Relaxed structures: Im-3m Fe(110) on Pnma CaZrO3(001)

8 cells of Fe(110) on 1 of CaZrO3(001), with [001] along [100]; the film is strained by +1.0% and −0.9% in the plane and +0.0% along its normal. The learned potential PET-MAD placed the film on the substrate, for up to three pairs of terminations. DFT then relaxed up to 6 Å on each side of the interface, with the rest of the substrate held and the rest of the film rigid, and the same atoms of each slab alone.

The interface (Ca14Fe48O42Zr14), relaxed in r2SCAN+rVV10:
118
Lattice="5.7655 0 0 0 7.9986 0 0 0 43.2" pbc="T T F"
O 2.029 0.068 6.512
O 2.03 3.935 6.514
O 5.543 6.001 6.702
Ca 3.173 6.002 7.02
Ca 3.115 2.001 7.234
O 5.495 2.001 7.3
Zr 0.277 4.067 7.34
Zr 0.278 7.933 7.339
O 4.092 4.366 8.442
O 4.093 7.634 8.443
O 1.03 4.343 9.145
O 1.03 7.654 9.144
O 2.599 2 9.467
Zr 2.924 0.001 10.073
Zr 2.924 3.998 10.074
Ca 5.446 5.999 10.057
Ca 0.325 2 10.231
O 3.122 5.999 10.686
O 4.588 0.486 11.228
O 4.587 3.514 11.229
O 1.732 0.454 11.793
O 1.732 3.545 11.793
O 0.239 5.999 12.292
Ca 3.185 2 12.815
Zr 0 0 12.89
Zr 0 3.999 12.89
Ca 2.581 5.999 12.964
O 5.527 2 13.487
O 4.034 4.454 13.986
O 4.034 7.544 13.986
O 1.151 4.454 14.579
O 1.151 7.544 14.579
O 2.644 2 15.078
Ca 5.464 5.999 15.601
Zr 2.883 0 15.675
Zr 2.883 3.999 15.675
Ca 0.302 2 15.751
O 3.122 5.999 16.273
O 4.615 0.454 16.772
O 4.615 3.545 16.772
O 1.732 0.454 17.365
O 1.732 3.545 17.365
O 0.239 5.999 17.864
Ca 3.185 2 18.387
Zr 0 0 18.462
Zr 0 3.999 18.462
Ca 2.581 5.999 18.537
O 5.527 2 19.059
O 4.034 4.454 19.558
O 4.034 7.544 19.558
O 1.155 4.468 20.13
O 1.143 7.539 20.154
O 2.628 1.991 20.648
Ca 5.465 5.98 21.147
Zr 2.873 3.986 21.225
Zr 2.871 7.994 21.245
Ca 0.273 1.994 21.36
O 3.138 5.995 21.782
O 4.592 3.542 22.341
O 4.559 0.477 22.42
O 1.694 0.423 22.943
O 1.679 3.569 22.909
O 0.231 5.998 23.395
Ca 3.171 2.036 23.859
Ca 2.666 5.918 23.988
Zr 5.735 4.054 24.065
Zr 5.756 7.975 24.082
O 5.5 1.999 24.677
O 3.846 4.178 24.977
O 4.008 7.494 25.201
Fe 1.059 1.321 26.582
Fe 5.365 3.278 26.645
Fe 2.488 3.375 26.56
Fe 2.425 7.309 26.631
Fe 3.872 1.248 26.652
Fe 0.998 5.297 26.716
Fe 3.993 5.3 26.664
Fe 5.419 7.284 26.738
Fe 3.918 3.288 28.644
Fe 2.478 1.306 28.655
Fe 5.374 1.294 28.654
Fe 1.059 3.303 28.652
Fe 2.494 5.297 28.678
Fe 5.373 5.294 28.713
Fe 1.06 7.3 28.693
Fe 3.916 7.294 28.689
Fe 1.052 1.295 30.675
Fe 3.929 1.29 30.677
Fe 2.49 3.291 30.679
Fe 5.372 3.285 30.674
Fe 1.051 5.286 30.688
Fe 3.929 5.288 30.697
Fe 2.486 7.292 30.693
Fe 5.375 7.292 30.69
Fe 2.489 1.285 32.697
Fe 5.372 1.285 32.697
Fe 1.048 3.285 32.697
Fe 3.93 3.285 32.697
Fe 2.489 5.284 32.697
Fe 5.372 5.284 32.697
Fe 1.048 7.284 32.697
Fe 3.93 7.284 32.697
Fe 1.048 1.285 34.716
Fe 3.93 1.285 34.716
Fe 2.489 3.285 34.716
Fe 5.372 3.285 34.716
Fe 1.048 5.284 34.716
Fe 3.93 5.284 34.716
Fe 2.489 7.284 34.716
Fe 5.372 7.284 34.716
Fe 2.489 1.285 36.734
Fe 5.372 1.285 36.734
Fe 1.048 3.285 36.734
Fe 3.93 3.285 36.734
Fe 2.489 5.284 36.734
Fe 5.372 5.284 36.734
Fe 1.048 7.284 36.734
Fe 3.93 7.284 36.734

The strained slab of Im-3m Fe(110) alone (Fe48), relaxed in r2SCAN+rVV10:
48
Lattice="5.7655 0 0 0 7.9986 0 0 0 24" pbc="T T F"
Fe 0.994 1.27 6.963
Fe 3.877 1.27 6.963
Fe 2.436 3.27 6.963
Fe 5.318 3.27 6.963
Fe 0.994 5.269 6.963
Fe 3.877 5.269 6.963
Fe 2.436 7.269 6.963
Fe 5.318 7.269 6.963
Fe 2.436 1.27 8.965
Fe 5.318 1.27 8.965
Fe 0.994 3.27 8.965
Fe 3.877 3.27 8.965
Fe 2.436 5.269 8.965
Fe 5.318 5.269 8.965
Fe 0.994 7.269 8.965
Fe 3.877 7.269 8.965
Fe 0.994 1.27 10.988
Fe 3.877 1.27 10.988
Fe 2.436 3.27 10.988
Fe 5.318 3.27 10.988
Fe 0.994 5.269 10.988
Fe 3.877 5.269 10.988
Fe 2.436 7.269 10.988
Fe 5.318 7.269 10.988
Fe 2.436 1.27 13.009
Fe 5.318 1.27 13.009
Fe 0.994 3.27 13.009
Fe 3.877 3.27 13.009
Fe 2.436 5.269 13.009
Fe 5.318 5.269 13.009
Fe 0.994 7.269 13.009
Fe 3.877 7.269 13.009
Fe 0.994 1.27 15.028
Fe 3.877 1.27 15.028
Fe 2.436 3.27 15.028
Fe 5.318 3.27 15.028
Fe 0.994 5.269 15.028
Fe 3.877 5.269 15.028
Fe 2.436 7.269 15.028
Fe 5.318 7.269 15.028
Fe 2.436 1.27 17.046
Fe 5.318 1.27 17.046
Fe 0.994 3.27 17.046
Fe 3.877 3.27 17.046
Fe 2.436 5.269 17.046
Fe 5.318 5.269 17.046
Fe 0.994 7.269 17.046
Fe 3.877 7.269 17.046
